Relaxed structures: amorphous Ge38In5Se57

A learned potential made each cell by melting and quenching, and DFT then relaxed it at 0 K.

A cell of the glass, with its volume free (Ge38In4Se57), relaxed in r2SCAN+rVV10:
99
Lattice="13.9966 0 0 0 13.9966 0 0 0 13.9966" pbc="T T T"
Ge 11.079 13.555 0.041
Se 5.615 12.905 0.107
Se 2.368 7.73 0.203
Ge 2.742 10.135 0.492
Se 12.523 1.448 0.582
Se 2.141 0.334 0.693
Se 8.764 0.184 0.82
Ge 13.155 5.65 0.969
Se 1.03 4.175 1.087
Se 10.953 4.782 1.203
Se 5.422 6.056 1.202
Ge 9.325 10.628 1.67
Se 6.978 9.276 1.782
In 4.913 10.814 1.82
Se 0.846 10.644 1.89
Se 11.802 12.214 1.938
In 4.943 0.412 2.203
Se 11.072 8.845 2.211
Ge 3.518 6.93 2.319
Ge 1.706 12.778 2.463
Ge 12.494 0.339 2.67
Se 4.292 2.796 2.75
Se 13.794 7.146 2.729
Ge 8.793 1.276 2.913
Se 8.138 3.544 3.044
Ge 1.564 5.518 2.988
Se 8.482 6.8 3.511
Se 3.78 12.472 3.648
Se 4.098 8.702 3.788
Se 0.516 0.199 3.955
Se 7.094 13.849 3.968
Se 10.886 1.404 4.13
Se 8.948 10.923 4.163
Ge 6.065 3.266 4.263
Ge 7.233 8.878 4.287
Ge 10.986 9.745 4.352
Se 1.368 4.249 4.933
Ge 1.816 8.802 4.864
Se 11.664 4.746 4.96
Se 5.706 5.439 5.146
Se 12.509 11.319 5.167
Ge 9.827 6.223 5.303
Ge 6.396 1.37 5.826
Ge 13.396 7.227 6.101
Se 1.825 10.878 6.136
Ge 9.689 13.647 6.121
In 3.396 5.197 6.217
Se 10.868 8.21 6.217
Se 5.48 11.244 6.267
Ge 13.685 9.838 6.677
Se 4.4 0.904 6.904
Se 2.358 7.49 7.023
Se 8.317 1.462 7.176
Se 0.14 2.183 7.321
Ge 11.258 4.394 7.322
Se 9.057 5.328 7.364
Se 9.061 11.176 7.451
Ge 13.81 13.688 7.833
Se 11.296 0.117 8.033
Ge 4.126 12.533 7.963
Ge 6.793 10.616 8.103
Se 6.884 8.219 8.296
Se 12.749 6.12 8.428
Ge 12.12 2.383 8.568
Se 3.191 4.134 8.632
Se 13.081 10.724 8.878
Ge 2.743 9.144 8.958
Ge 10.491 10.955 9.417
Se 6.818 4.269 9.612
Ge 4.912 7.988 9.628
In 1.017 5.387 9.663
Se 5.834 11.923 9.776
Ge 1.793 1.56 9.873
Ge 4.769 5.473 9.896
Se 10.108 8.513 9.958
Se 13.876 13.984 10.442
Ge 12.809 8.701 10.492
Ge 6.754 1.66 10.689
Se 1.625 7.711 10.705
Se 9.207 1.021 10.878
Ge 12.486 2.025 11.108
Se 3.763 0.611 11.263
Se 0.667 3.365 11.341
Se 9.835 4.648 11.363
Ge 10.766 12.626 11.538
Se 5.609 8.539 11.948
Ge 7.358 5.022 11.981
Se 3.944 4.882 12.064
Se 8.65 11.339 12.15
Ge 10.004 9.424 12.156
Se 2.422 11.121 12.345
Se 12.196 10.321 12.482
Se 12.919 6.579 12.76
Ge 9.366 2.344 12.995
Se 6.857 2.75 13.013
Ge 3.425 13.165 13.038
Ge 10.656 5.964 13.142
Ge 4.498 6.885 13.162
Se 9.155 7.752 13.615

A cell of the glass, with its volume free (Ge38In6Se57), relaxed in r2SCAN+rVV10:
101
Lattice="13.915 0 0 0 13.915 0 0 0 13.915" pbc="T T T"
Se 6.254 0.682 0.462
Se 9.916 0.942 0.685
Ge 11.959 13.369 0.818
Se 2.009 8.959 0.902
Se 11.247 11.094 0.853
Se 13.555 2.508 0.974
Ge 8.119 13.239 0.996
Se 8.706 6.078 1.114
Se 1.108 12.386 1.16
Ge 7.006 8.969 1.254
Se 3.462 2.299 1.494
Se 5.041 6.436 2.108
Se 1.341 5.617 2.278
Se 5.404 10.617 2.328
Ge 1.507 3.284 2.385
Se 7.038 3.024 2.527
Ge 0.994 10.422 2.471
Ge 7.093 5.407 2.695
Se 11.922 7.346 3.007
Se 8.709 9.309 3.15
Se 10.985 3.987 3.191
Se 12.247 13.718 3.249
Ge 10.145 1.261 3.312
In 10.429 11.512 3.279
Ge 4.862 2.583 3.428
Ge 3.87 8.963 3.421
Se 8.226 13.062 3.41
Ge 13.33 9.065 3.933
Ge 1.936 0.115 4.018
Ge 3.147 6.343 3.971
Se 4.668 0.248 4.115
Se 2.547 10.949 4.3
Ge 12.87 5.395 4.404
Se 1.097 2.472 4.523
Ge 6.837 10.572 4.477
Se 7.886 6.03 4.848
Se 4.491 4.243 5.035
Ge 9.666 4.431 5.096
In 10.103 7.966 5.094
Se 11.748 10.305 5.271
Se 5.382 8.502 5.395
Se 0.725 7.94 5.564
Se 8.408 2.628 5.984
Se 11.08 5.779 6.467
Se 2.008 13.552 6.531
Ge 12.76 13.642 6.545
Ge 4.36 13.759 6.527
Se 12.242 2.206 6.586
Ge 1.621 10.101 6.667
Se 10.115 13.125 6.722
Ge 2.925 3.05 6.844
Se 8.463 9.047 6.843
Ge 4.245 9.904 7.104
Se 5.717 11.951 7.174
Ge 10.105 1.588 7.272
Se 5.076 1.833 7.64
Se 3.089 5.243 8.243
Se 7.396 5.246 8.678
Se 11.737 9.512 8.762
Ge 9.394 8.707 8.968
Se 13.078 13.406 9.037
Se 1.72 8.329 9.075
Ge 0.447 11.177 9.139
Se 1.427 1.93 9.168
Se 5.211 8.937 9.155
In 10.732 12.145 9.18
Se 13.35 5.408 9.317
Se 2.796 11.848 9.379
Se 9.679 1.82 9.53
Ge 1.44 4.199 9.677
In 5.15 6.234 9.937
Se 8.365 10.71 9.863
Ge 9.005 6.458 10.147
In 3.882 1.374 10.163
In 7.356 2.909 10.23
Se 6.379 0.234 10.418
Ge 3.202 9.704 10.592
Ge 0.343 7.214 10.682
Ge 12.524 8.958 11.022
Se 4.964 3.702 11.117
Ge 10.668 4.529 11.06
Se 12.32 2.004 11.644
Se 7.316 7.337 11.693
Se 13.749 10.897 11.721
Se 10.508 12.855 11.697
Se 1.714 4.182 12.141
Ge 9.438 10.806 12.056
Se 10.567 8.649 12.297
Se 3.166 0.174 12.396
Se 8.664 3.66 12.439
Se 3.934 7.025 12.365
Ge 5.424 13.444 12.491
Se 5.712 11.111 12.616
Ge 13.299 3.752 12.817
Ge 1.489 6.614 12.93
Se 11.997 5.67 13.008
Ge 13.726 0.474 13.16
Ge 7.226 5.464 13.218
Ge 2.124 10.915 13.192
Ge 4.704 4.91 13.624
Ge 7.803 10.98 13.854

A cell of the glass, with its volume free (Ge38In4Se57), relaxed in r2SCAN+rVV10:
99
Lattice="13.9401 0 0 0 13.9401 0 0 0 13.9401" pbc="T T T"
Se 4.86 12.264 0.221
Se 5.664 2.305 0.306
Se 7.373 6.52 0.543
Se 4.156 8.489 0.814
Ge 11.085 3.119 0.954
Ge 7.066 12.94 1.054
Ge 0.122 7.837 1.231
Ge 13.859 5.383 1.603
Se 11.461 5.318 1.886
Se 8.031 10.973 1.955
Ge 7.241 1.439 2.082
Se 13.545 0.325 2.385
Ge 12.13 12.169 2.623
Ge 11.544 1.435 2.71
Se 4.481 4.536 2.743
Ge 10.926 9.273 2.814
Se 3.06 0.933 2.892
Se 9.986 13.627 2.903
Ge 6.557 6.084 3.019
Se 0.966 3.944 3.19
Se 13.328 8.729 3.275
Se 2.671 10.915 3.302
Ge 5.104 2.186 3.383
Se 7.975 4.054 3.648
Ge 4.514 9.431 3.984
Se 9.359 7.546 4.083
Ge 3.689 12.898 4.054
Se 2.687 7.558 4.281
Se 5.993 12.797 4.448
In 10.26 5.072 4.617
Se 11.536 2.624 4.864
Ge 3.591 5.223 5.1
Ge 11.041 10.284 5.14
Ge 13.623 3.854 5.178
Se 12.645 12.051 5.3
Se 8.959 11.398 5.742
Se 4.811 2.488 5.777
Ge 10.546 13.462 5.764
Se 12.943 5.963 5.976
Se 5.739 6.316 6.007
Se 2.594 13.374 6.145
Se 8.051 1.175 6.304
In 7.064 3.949 6.309
Se 1.295 2.624 6.4
Ge 5.656 0.178 6.604
Ge 2.559 8.265 6.58
Se 4.47 9.803 6.712
In 9.316 7.527 6.75
Se 0.847 9.858 6.911
Se 9.433 4.948 7.197
Se 11.407 9.057 7.184
Ge 2.678 11.321 7.314
Se 2.564 6.48 8.079
Se 12.001 2.717 8.244
Se 7.447 8.702 8.199
Se 0.047 13.33 8.218
Ge 0.198 1.769 8.341
Ge 13.702 5.348 8.357
In 9.406 10.802 8.417
Ge 8.573 0.284 8.467
Ge 5.096 6.457 8.515
Se 10.704 13.214 8.617
Se 5.466 3.986 8.857
Se 7.114 12.396 8.933
Se 12.791 7.277 9.44
Se 8.585 2.327 9.644
Se 3.102 11.569 9.662
Se 1.689 2.408 10.092
Ge 0.984 12.495 10.238
Ge 10.984 1.78 10.382
Ge 8.044 8.239 10.477
Se 13.165 10.907 10.58
Se 8.394 5.834 10.683
Se 9.946 9.593 10.759
Se 5.164 0.66 11.034
Ge 6.342 4.299 11.1
Se 11.587 4.235 11.3
Ge 6.2 12.243 11.411
Ge 1.15 0.638 11.575
Se 1.898 8.087 11.565
Ge 13.75 6.66 11.657
Se 6.209 9.05 11.756
Se 4.456 5.599 11.886
Ge 7.309 1.981 12.058
Se 12.91 0.789 12.529
Se 8.29 12.921 12.739
Ge 9.902 5.636 12.794
Ge 13.068 10.59 12.941
Ge 12.721 3.099 13.075
Ge 5.557 7.241 13.226
Ge 4.447 0.484 13.316
Se 12.381 8.263 13.407
Ge 9.143 10.573 13.641
Se 2.153 0.826 13.673
Se 0.792 4.177 13.668
Ge 1.985 8.759 13.784
Se 11.358 11.963 13.774
Se 8.991 3.527 13.897
Se 1.233 11.068 13.932

A cell of the glass, with its volume free (Ge38In6Se57), relaxed in r2SCAN+rVV10:
101
Lattice="13.9948 0 0 0 13.9948 0 0 0 13.9948" pbc="T T T"
Se 0.424 7.672 0.048
In 1.084 1.003 0.08
Se 11.809 5.566 0.134
Se 6.002 9.791 0.195
Se 9.524 10.989 0.301
Ge 11.596 3.072 0.74
Se 4.573 4.075 0.82
Ge 5.335 6.29 0.817
Ge 4.179 12.804 0.778
Se 6.622 13.505 1.437
Ge 7.681 6.586 1.514
Se 3.26 0.988 1.628
Ge 1.475 5.987 1.6
Ge 0.297 9.717 1.608
Se 3.556 7.663 1.678
Se 0.107 3.07 1.786
Ge 8.551 4.289 1.753
Se 10.042 0.503 2.017
Se 13.782 12.999 2.046
Se 7.178 2.666 2.791
Se 10.642 4.185 2.921
Se 8.202 8.315 2.958
Se 12.351 9.041 3.121
Ge 11.866 13.675 3.237
Se 3.779 11.738 3.264
In 2.011 13.719 3.689
Ge 5.776 13.165 3.819
Ge 0.403 1.956 3.926
Ge 9.542 2.002 3.985
Se 7.492 11.377 4.387
Se 10.96 11.888 4.569
Se 3.978 4.841 4.702
Ge 9.579 7.172 4.686
Se 1.746 9.764 4.849
Se 12.239 1.361 4.886
Ge 6.052 3.404 4.988
Ge 13.548 8.753 5.106
Se 0.007 6.434 5.153
Se 5.214 8.575 5.202
Se 3.846 1.182 5.425
Ge 8.925 13.183 5.417
Se 7.804 5.304 5.474
Ge 2.725 7.423 5.671
Se 0.646 3.234 6.053
Ge 3.011 3.284 6.192
Se 0.654 13.075 6.208
Ge 6.655 7.152 6.431
Ge 6.578 10.355 6.509
Se 8.598 8.536 6.695
Ge 1.934 11.215 6.839
In 12.117 12.319 6.987
Se 11.579 5.519 7.109
Se 4.16 11.77 7.121
Se 12.603 9.534 7.292
Ge 0.065 5.446 7.518
Ge 6.694 2.702 7.625
Se 9.311 2.491 7.742
Se 9.415 12.104 7.697
In 3.962 0.458 7.994
Se 2.057 7.619 8.15
Se 5.312 6.703 8.328
Ge 0.836 9.597 8.381
Se 3.634 3.265 8.451
Se 6.514 0.478 8.562
Ge 10.29 4.476 8.731
Se 12.369 0.362 8.772
Ge 6.554 4.815 9.127
In 9.743 0.246 9.219
Se 8.679 6.095 9.458
Ge 6.387 11.364 9.668
Se 2.056 13.814 9.695
Se 7.984 9.579 10.541
Ge 0.668 2.719 10.599
Se 0.787 9.979 10.739
Se 4.261 10.703 10.812
Se 11.236 11.441 10.802
Ge 13.5 13.181 10.823
Se 11.02 3.799 10.913
Se 11.369 7.742 10.911
Se 0.397 5.321 10.963
Ge 3.363 12.808 11.425
Se 6.03 4.546 11.528
Se 8.916 0.236 11.712
Ge 12.574 9.676 11.683
Ge 6.924 12.789 11.693
Ge 12.31 5.719 11.845
Se 3.134 6.717 11.9
In 8.722 5.001 12.015
Se 5.072 0.301 12.209
Se 13.114 1.367 12.246
Se 2.547 2.715 12.29
Ge 5.435 6.713 12.407
Ge 6.973 8.609 12.363
Se 1.7 12.473 13.076
Ge 10.839 12.696 13.086
Se 8.814 7.294 13.414
Ge 2.648 8.748 13.445
Ge 2.56 4.762 13.58
Se 8.728 3.055 13.752
Se 12.703 10.588 13.86
Ge 7.368 11.772 13.92

A cell of the glass, with its volume free (Ge38In4Se57), relaxed in r2SCAN+rVV10:
99
Lattice="14.087 0 0 0 14.087 0 0 0 14.087" pbc="T T T"
Se 4.983 6.802 0.1
Se 11.145 0.985 0.205
Se 8.711 4.223 0.717
In 7.466 11.371 0.732
Se 6.921 13.935 0.749
Ge 13.467 1.796 0.914
Se 11.495 7.319 0.944
Se 10.047 11.223 1.047
Se 5.329 3.115 1.178
Ge 10.496 2.798 1.572
Ge 4.338 5.159 1.75
Se 12.518 3.851 1.995
Se 13.208 9.813 2.111
Se 2.068 4.878 2.154
Ge 0.701 7.558 2.195
Se 3.033 8.655 2.287
Se 6.491 9.362 2.287
In 0.463 12.085 2.357
Ge 2.62 2.488 3.022
Ge 4.292 10.768 3
Se 12.877 13.963 3.13
Se 9.444 1.655 3.341
Ge 6.458 3.466 3.45
Se 5.642 5.976 3.582
Se 2.353 13.274 3.849
Se 9.442 5.497 3.876
Se 10.221 9.172 3.944
Ge 7.872 9.531 4.199
Ge 0.455 0.502 4.73
Se 7.611 11.842 4.666
Se 0.912 2.754 4.836
Se 4.397 2.806 4.808
Ge 9.707 3.358 4.982
Se 13.094 6.815 5.05
Ge 10.758 7.09 5.007
Se 14.073 10.574 5.258
Se 3.884 10.078 5.353
Se 2.343 6.268 5.508
Se 10.81 12.773 5.466
Ge 4.554 5.148 5.745
Se 11.732 2.954 6.006
Se 7.059 8.247 6.017
Ge 2.206 11.874 6.148
Se 7.863 3.035 6.4
Ge 9.086 11.576 6.558
Ge 12.742 12.038 6.598
In 13.161 8.634 6.987
Ge 5.576 11.104 7.015
Se 0.041 13.939 7.016
Se 10.457 7.419 7.39
Ge 8.824 9.206 7.385
Se 4.37 13.386 7.421
Ge 2.807 6.705 7.819
Ge 11.471 4.507 7.88
Se 7.978 12.81 8.262
Ge 9.021 3.764 8.404
Se 12.158 10.719 8.435
Ge 5.191 7.414 8.569
Ge 2.023 10.563 8.603
Se 1.891 4.597 8.699
Se 5.527 2.936 8.797
Se 1.018 8.188 8.772
Se 4.375 9.897 8.924
Ge 6.881 4.98 9.126
Se 13.011 2.959 9.228
Ge 10.366 13.474 9.334
Se 8.337 9.117 9.649
Se 9.042 1.687 9.742
Ge 3.951 13.649 9.739
Se 2.256 1.257 9.865
Ge 3.495 3.337 9.894
Ge 7.433 11.367 10.314
Se 12.832 13.621 10.738
Ge 13.601 4.818 10.84
Se 4.35 7.419 10.908
Se 2.696 11.992 10.911
Se 5.852 0.171 11.047
Se 10.858 4.998 11.156
Ge 12.366 1.807 11.291
Se 9.449 12.663 11.542
Ge 10.081 2.687 11.727
Se 7.303 4.955 11.662
Ge 5.019 5.563 12.136
Ge 1.516 13.91 12.238
Se 3.655 3.659 12.254
Se 12.13 9.899 12.282
Se 0.033 2.91 12.479
Ge 11.634 12.509 12.772
Ge 7.764 2.713 12.968
Se 8.563 8.289 12.989
Se 5.571 10.926 13.075
Ge 5.299 13.306 13.213
In 9.94 6.074 13.348
Se 0.876 7.627 13.62
Ge 3.224 8.848 13.859
Ge 13.907 9.75 13.913
Se 3.299 0.175 13.979
Ge 10.443 9.183 14.015
Se 1.352 11.582 13.963

A cell of the glass, with its volume free (Ge38In6Se57), relaxed in r2SCAN+rVV10:
101
Lattice="13.9583 0 0 0 13.9583 0 0 0 13.9583" pbc="T T T"
Ge 10.245 11.75 0
Ge 4.002 8.361 0.25
Ge 7.219 13.268 0.222
Se 1.358 13.414 0.18
Se 9.294 4.594 0.527
Ge 13.284 9.803 0.552
Ge 12.492 13.128 0.62
Ge 8.257 2.179 0.732
Se 11.422 1.46 0.848
Ge 6.876 9.684 0.893
Se 2.334 6.585 1.009
Ge 0.396 7.803 1.63
Se 12.625 6.076 1.749
Se 8.466 11.549 1.68
Se 6.062 2.799 1.774
Se 3.301 10.013 2.052
Se 11.45 9.729 2.254
In 2.435 0.203 2.436
Ge 8.966 5.862 2.54
Se 2.924 2.726 2.679
Ge 10.973 7.445 2.736
Se 4.819 13.027 2.757
Se 6.804 6.578 3.099
Se 9.105 0.734 3.258
Ge 5.492 10.593 3.282
Ge 12.659 13.092 3.335
In 6.481 0.818 3.563
Ge 3.384 8.02 3.66
In 5.822 4.328 3.924
Se 0.25 4.678 3.859
Se 10.125 4.277 4.042
Se 0.881 8.56 4.013
Se 12.812 1.436 4.15
Se 1.113 12.649 4.229
Se 8.205 9.241 4.626
Ge 2.22 3.658 4.723
Ge 9.058 2.338 5.008
Ge 13.879 6.658 5.148
Se 11.379 11.934 5.1
Se 11.587 7.542 5.183
Se 3.864 5.185 5.408
Se 4.343 9.793 5.357
Ge 0.488 0.582 5.64
Se 6.727 2.447 5.669
Se 7.825 12.861 5.964
Ge 6.37 8.349 6.051
Se 2.139 2.033 6.465
Ge 8.995 10.593 6.489
In 10.55 5.491 6.595
Se 12.382 3.473 6.842
Ge 11.426 13.459 6.95
Ge 10.601 1.887 6.955
Se 8.013 5.338 7.084
Se 4.121 13.034 7.161
Se 0.82 6.345 7.254
Ge 6.329 12.246 7.624
Se 12.925 9.808 7.742
Se 13.705 13.641 7.718
Se 6.829 9.966 8.097
Se 5.14 5.595 8.82
Se 2.803 9.056 8.94
Se 10.329 12.628 8.878
Se 11.276 6.499 8.96
Ge 13.49 7.598 9.011
Ge 7.604 3.898 9.141
Se 9.867 2.347 9.189
Ge 7.102 7.152 9.211
In 1.052 11.019 9.202
Ge 4.217 13.887 9.383
Se 4.211 2.328 9.478
In 12.045 3.975 9.565
Ge 11.635 10.756 9.58
Se 6.569 13.41 9.791
Se 0.739 4.109 10.061
Ge 1.065 1.546 10.233
Se 9.813 9.486 10.412
Se 2.583 12.765 10.641
Se 8.558 5.676 10.732
Ge 4.387 10.113 10.722
Ge 4.085 6.452 10.782
Ge 1.805 7.665 10.899
Se 13.286 11.287 11.139
Se 12.803 0.884 11.258
Ge 7.288 11.288 11.287
Se 5.795 8.067 11.382
Ge 4.985 2.729 11.742
Se 7.349 2.7 12.129
Se 11.701 4.462 12.226
Ge 0.305 5.191 12.292
Se 8.945 13.039 12.281
Se 3.957 4.716 12.516
Se 2.581 9.522 12.456
Ge 1.893 1.318 12.66
Ge 10.317 9.497 12.801
Ge 7.256 5.212 12.864
Se 12.309 8.249 12.855
Ge 12.613 2.402 13.02
Se 4.214 1.049 13.183
Se 5.698 11.437 13.299
Se 8.517 8.214 13.713
Se 0.757 3.211 13.907
